Relaxed point defects in Y4SbS2 (Cmcm)

Each is one defect in a periodic cell, named by the atoms that it adds and removes. Nearby atoms may have rearranged, and its site needn't be the most stable one. Unless it was free, the lattice is the bulk crystal's, which may come from another functional.

One S vacancy (S19Sb10Y40), relaxed in r2SCAN:
69
Lattice="-10.1384 -6.4443 0 0 -12.8885 0 0 -25.7771 13.2831" pbc="T T T"
Y -4.051 -12.85 0.048
Y -6.087 -6.406 0.048
Y -8.114 -12.886 0.074
Y 0 -12.804 0.093
Y -2.024 -6.442 0.074
S -6.034 -14.584 0.778
S -2.017 -14.587 0.79
S -8.122 -8.142 0.79
S -4.104 -8.14 0.778
Y -8.053 -16.302 1.511
Y -4.038 -16.312 1.535
Y -6.1 -9.868 1.535
Y -2.085 -9.858 1.511
Y 0 -3.438 1.541
Sb 0 -11.403 3.232
Y 0 -7.374 3.194
Sb -8.127 -24.379 3.322
Y -8.144 -20.166 3.325
Y -4.047 -20.182 3.306
Sb -6.078 -17.93 3.284
Sb -2.012 -17.935 3.322
Y -6.092 -13.738 3.306
Y -1.995 -13.722 3.325
Sb -4.061 -11.485 3.284
Y -6.091 -22.761 5.094
Y -2.036 -22.772 5.087
Y -8.103 -16.328 5.087
Y -4.047 -16.317 5.094
Y 0 -16.307 5.102
S -6.082 -27.496 5.834
S -4.056 -21.052 5.834
S 0 -21.054 5.794
S -8.11 -21.043 5.85
S -2.028 -14.598 5.85
Y -8.116 -25.8 6.636
Y -2.022 -19.356 6.636
Y -4.053 -25.801 6.674
Y 0 -25.818 6.735
Y -6.085 -19.356 6.674
S -8.111 -30.51 7.425
S -6.086 -24.08 7.422
S -2.028 -24.066 7.425
S -4.052 -17.636 7.422
S 0 -17.645 7.425
Y -6.079 -28.805 8.167
Y -2.023 -28.817 8.172
Y -8.115 -22.372 8.172
Y -4.059 -22.36 8.167
Y 0 -22.345 8.168
Sb -6.092 -33.642 9.947
Sb -8.109 -27.201 9.93
Sb -4.046 -27.198 9.947
Sb 0 -27.192 9.918
Sb -2.029 -20.757 9.93
Y -8.119 -31.357 9.959
Y -4.056 -31.374 9.957
Y 0 -31.388 9.966
Y -6.082 -24.929 9.957
Y -2.02 -24.913 9.959
Y -8.137 -35.252 11.746
Y -4.052 -35.235 11.746
Y -6.087 -28.791 11.746
Y -2.002 -28.808 11.746
Y 0 -35.151 11.863
S -6.101 -36.961 12.491
S -2.028 -36.954 12.475
S -8.11 -30.509 12.475
S -4.037 -30.517 12.491
S 0 -30.545 12.506
